Relaxed surfaces of V5Ge3 (P63/mcm)

Miller indices refer to the conventional cell with roughly a = 7.3 Å, c = 4.9 Å. A slab's termination, or an adsorbate's site, needn't be the most stable one. Unless it was free, the lattice is the bulk crystal's, which may come from another functional.

A (0001) slab (12 Ge and 20 V atoms, net moment 8.9 μB), relaxed in r2SCAN with the first 14 atoms held:
32
Lattice="7.2864 0 0 -3.6153 6.3262 0 0 0 24.5049" pbc="T T F"
V 0.911 1.57 10.993
Ge 5.866 2.428 11.029
Ge 2.214 3.815 11.006
V 4.538 4.712 10.985
Ge -0.803 6.298 11.029
V 1.839 6.278 10.985
V 3.635 2.068 12.252
V -0.008 4.182 12.252
V 6.375 1.538 13.52
Ge 1.413 2.435 13.499
Ge 5.047 3.822 13.476
V 2.716 4.68 13.512
V -1.828 6.298 13.52
Ge 0.815 6.279 13.476
V 3.684 2.104 7.39
Ge -2.133 3.892 8.329
Ge 0.82 6.237 8.312
Ge 1.421 2.619 8.357
V 1.786 0.114 8.692
V -0.893 1.582 8.685
V 2.938 5.024 8.932
V -0.001 4.243 9.724
V 3.672 2.101 9.754
V 3.627 2.007 14.781
V -0.045 4.149 14.751
V 0.689 1.226 15.573
V 4.52 4.668 15.82
V 1.841 6.137 15.813
Ge 2.206 3.631 16.148
Ge 2.807 0.013 16.193
Ge 5.759 2.358 16.176
V -0.057 4.146 17.115

A (0001) slab with H added as an adsorbate (12 Ge, 1 H and 20 V atoms, net moment 7.4 μB), relaxed in r2SCAN with the first 17 atoms held:
33
Lattice="7.2864 0 0 -3.6153 6.3262 0 0 0 24.5049" pbc="T T F"
V 3.684 2.104 6.14
Ge 1.421 2.619 7.107
Ge -2.133 3.892 7.079
Ge 0.82 6.237 7.062
V 1.786 0.114 7.442
V -0.893 1.582 7.435
V 2.938 5.024 7.682
V 3.672 2.101 8.504
V -0.001 4.243 8.474
V 0.911 1.57 9.743
V 4.538 4.712 9.735
V 1.839 6.278 9.735
Ge 5.866 2.428 9.779
Ge 2.214 3.815 9.756
Ge -0.803 6.298 9.779
V 3.635 2.068 11.002
V -0.008 4.182 11.002
Ge 1.423 2.435 12.208
Ge 5.07 3.776 12.209
Ge 0.765 6.289 12.209
V 2.698 4.676 12.297
V 6.371 1.517 12.353
V -1.835 6.255 12.354
V 3.636 2.068 13.541
V -0.003 4.183 13.499
V 4.478 4.905 14.429
V 2.048 6.289 14.425
V 0.803 1.402 14.477
Ge 2.927 0.027 14.867
Ge 5.748 2.488 14.875
Ge 2.243 3.723 14.856
H 3.661 6.302 15.359
V 0.007 4.172 15.873

A (0001) slab with N added as an adsorbate (12 Ge, 1 N and 20 V atoms, net moment 5.4 μB), relaxed in r2SCAN with the first 17 atoms held:
33
Lattice="7.2864 0 0 -3.6153 6.3262 0 0 0 24.5049" pbc="T T F"
V 3.684 2.104 6.14
Ge 1.421 2.619 7.107
Ge -2.133 3.892 7.079
Ge 0.82 6.237 7.062
V 1.786 0.114 7.442
V -0.893 1.582 7.435
V 2.938 5.024 7.682
V 3.672 2.101 8.504
V -0.001 4.243 8.474
V 0.911 1.57 9.743
V 4.538 4.712 9.735
V 1.839 6.278 9.735
Ge 5.866 2.428 9.779
Ge 2.214 3.815 9.756
Ge -0.803 6.298 9.779
V 3.635 2.068 11.002
V -0.008 4.182 11.002
Ge 1.422 2.421 12.227
Ge 5.042 3.803 12.205
Ge 0.807 6.292 12.2
V 2.693 4.667 12.335
V 6.356 1.554 12.422
V -1.795 6.249 12.409
V -0.011 4.187 13.441
V 3.643 2.064 13.497
V -2.765 4.894 14.519
V 2.004 6.244 14.506
V 0.763 1.423 14.552
Ge 2.214 3.636 14.837
Ge 3.007 0.066 14.887
Ge 5.684 2.55 14.889
N 3.641 6.289 15.316
V 0.005 4.183 15.771

A (0001) slab (12 Ge and 20 V atoms, net moment 8.9 μB), relaxed in r2SCAN with the first 17 atoms held:
32
Lattice="7.2864 0 0 -3.6153 6.3262 0 0 0 24.5049" pbc="T T F"
V 3.684 2.104 6.14
Ge 1.421 2.619 7.107
Ge -2.133 3.892 7.079
Ge 0.82 6.237 7.062
V 1.786 0.114 7.442
V -0.893 1.582 7.435
V 2.938 5.024 7.682
V 3.672 2.101 8.504
V -0.001 4.243 8.474
V 0.911 1.57 9.743
V 4.538 4.712 9.735
V 1.839 6.278 9.735
Ge 5.866 2.428 9.779
Ge 2.214 3.815 9.756
Ge -0.803 6.298 9.779
V 3.635 2.068 11.002
V -0.008 4.182 11.002
Ge 1.446 2.479 12.229
Ge 5.052 3.779 12.225
Ge 0.775 6.277 12.222
V 6.375 1.545 12.31
V -1.836 6.285 12.311
V 2.775 4.795 12.52
V -0.043 4.132 13.521
V 3.605 2.001 13.555
V 0.662 1.191 14.289
V 4.495 4.643 14.578
V 1.807 6.116 14.582
Ge 5.752 2.343 14.938
Ge 2.186 3.607 14.961
Ge -0.836 6.324 14.955
V -0.083 4.138 15.89
